Relaxed structures: Co2Si on Si(110)

The contact is strained to fit the semiconductor's face, in one or more orientations, and the learned potential PET-MAD chose the terminations. DFT then relaxed each cell, with the semiconductor's middle held.

A periodic cell with two interfaces (Co63Si116), relaxed in r2SCAN:
179
Lattice="3.8464 5.4397 0 -7.6929 5.4397 0 -2.5478 1.5681 41.6615" pbc="T T T"
Si -1.923 2.72 0
Si 1.923 2.72 0
Si -3.846 4.08 0
Si 0 4.08 0
Si -1.923 8.159 0
Si -3.846 9.519 0
Si -1.923 1.36 1.923
Si -7.693 5.44 1.923
Si -3.846 5.44 1.923
Si 0 5.44 1.923
Si -5.77 6.8 1.923
Si -1.923 6.8 1.923
Si -1.923 2.72 3.846
Si -3.846 4.08 3.846
Si 0 4.08 3.846
Si -5.77 8.159 3.846
Si -1.923 8.16 3.846
Si -3.846 9.519 3.846
Si -7.696 5.448 5.743
Si -5.766 6.792 5.746
Si -1.933 1.36 5.779
Si -3.839 5.435 5.783
Si -0.011 5.436 5.769
Si -1.919 6.807 5.784
Si -5.773 8.169 7.636
Si -3.839 9.51 7.63
Si -1.939 2.705 7.719
Si -3.841 4.09 7.727
Si -0.018 4.059 7.677
Si -1.913 8.168 7.714
Si -7.666 5.4 9.538
Si -5.79 6.824 9.538
Si -0.05 5.404 9.6
Si -3.851 5.484 9.636
Si 1.926 6.733 9.62
Si -1.91 6.849 9.675
Si -5.773 8.18 11.446
Si -3.781 9.47 11.43
Si -0.004 4.286 11.682
Si -1.814 2.137 11.817
Si -4.084 4.619 11.817
Si -1.802 7.892 11.834
Si -8.11 5.713 12.983
Si -5.456 6.508 13.045
Co 0.151 2.467 13.073
Co -3.693 2.764 13.064
Co -5.973 4.344 13.081
Si 0.931 5.876 13.054
Si -2.934 6.289 13.103
Si -1.788 3.965 13.425
Co -1.883 7.873 14.604
Si -4.401 4.346 14.87
Co 2.218 5.212 14.875
Co -6.757 6.051 14.902
Si -5.99 8.319 14.867
Si -3.667 9.245 14.862
Co -4.231 6.836 14.958
Si -0.897 1.969 15.055
Co -0.113 4.2 15.059
Co -2.15 5.461 15.056
Si 0.05 6.734 15.07
Co -2.313 9.666 16.712
Co -2.259 1.591 16.79
Si -1.742 3.781 16.766
Si -2.581 7.152 16.779
Co -3.629 5.117 16.91
Si -5.554 6.405 16.901
Co -7.305 7.818 16.881
Co -0.512 8.212 16.858
Co -4.568 8.446 16.902
Si 1.306 4.468 16.967
Co -0.576 5.709 17.012
Co -4.305 10.956 17.001
Co -2.811 3.319 18.741
Si -0.88 1.827 18.8
Co -0.416 4.041 18.802
Si -4.745 4.528 18.82
Co -4.27 6.774 18.823
Si -0.315 6.975 18.84
Co -2.393 8.278 18.781
Co 1.479 5.587 18.875
Co -2.19 5.673 18.887
Co -6.673 6.014 18.854
Co -6.029 8.382 18.921
Si -4.185 9.636 18.878
Co -2.32 1.756 20.739
Si -1.793 3.959 20.702
Co -0.4 5.735 20.725
Si -2.471 7.02 20.741
Co -0.6 8.283 20.699
Co -6.177 4.454 20.79
Co -3.729 5.148 20.785
Si -5.615 6.652 20.8
Co -7.538 7.821 20.757
Co -4.233 8.407 20.797
Si -6.341 9.726 20.753
Co -4.44 10.975 20.767
Si -0.97 1.896 22.638
Co -2.935 3.381 22.602
Co -0.412 4.091 22.556
Co 1.542 5.515 22.649
Si -4.844 4.576 22.688
Co -2.167 5.683 22.672
Co -6.756 6.155 22.718
Si -0.261 6.896 22.661
Co -2.349 8.213 22.681
Co -5.976 8.441 22.703
Si -4.062 9.676 22.722
Co -4.29 6.775 22.785
Co -2.318 1.649 24.454
Si -1.81 3.917 24.455
Co -7.618 8.065 24.54
Co -0.624 8.171 24.532
Co -6.127 4.471 24.609
Co -3.701 5.051 24.614
Co -0.384 5.592 24.608
Si -2.542 6.976 24.626
Si -6.176 9.813 24.628
Si -5.747 6.718 24.703
Co -4.257 8.498 24.666
Co -8.133 5.659 24.803
Co -2.792 3.072 26.25
Co 1.442 5.633 26.517
Co -4.261 6.836 26.468
Si -0.449 6.84 26.513
Co -2.283 8.334 26.473
Co -6.1 8.366 26.512
Co -0.48 4.059 26.614
Co -2.323 5.563 26.647
Si -8.448 7.197 26.571
Si -4.56 4.504 26.658
Si -4.196 9.612 26.711
Co -6.48 5.845 26.92
Si -2.046 3.619 28.259
Co -4.175 2.861 28.353
Si -2.544 7.205 28.417
Si -6.487 9.812 28.396
Si -5.297 7.515 28.496
Co -0.714 5.699 28.598
Co -7.588 7.863 28.599
Co -4.66 11.038 28.558
Co -4.203 5.576 28.683
Co -2.479 9.498 28.668
Si 1.19 6.749 29.451
Si -6.621 6.002 29.806
Si -4.32 9.208 29.83
Si -0.563 4.018 30.12
Si -4.642 4.016 30.18
Si -2.48 5.577 30.221
Si 1.282 7.053 31.886
Si -6.415 6.914 32.008
Si -4.502 8.31 32.003
Si -2.542 6.985 32.109
Si -8.3 8.336 32.157
Si -0.638 8.37 32.206
Si -4.494 9.704 33.919
Si -6.387 11.107 33.855
Si -0.613 4.315 34.008
Si -6.415 5.619 33.967
Si -2.551 5.644 34.023
Si -4.48 4.309 34.065
Si 1.31 6.989 35.845
Si -6.408 6.999 35.883
Si -2.559 7.021 35.914
Si -0.616 8.346 35.926
Si -8.314 8.37 35.902
Si -4.49 8.374 35.874
Si -4.471 4.288 37.815
Si -0.625 4.288 37.815
Si -6.394 5.648 37.815
Si -2.548 5.648 37.815
Si -4.471 9.728 37.815
Si -6.394 11.087 37.815
Si -6.394 7.008 39.738
Si -2.548 7.008 39.738
Si 1.299 7.008 39.738
Si -8.317 8.368 39.738
Si -4.471 8.368 39.738
Si -0.625 8.368 39.738
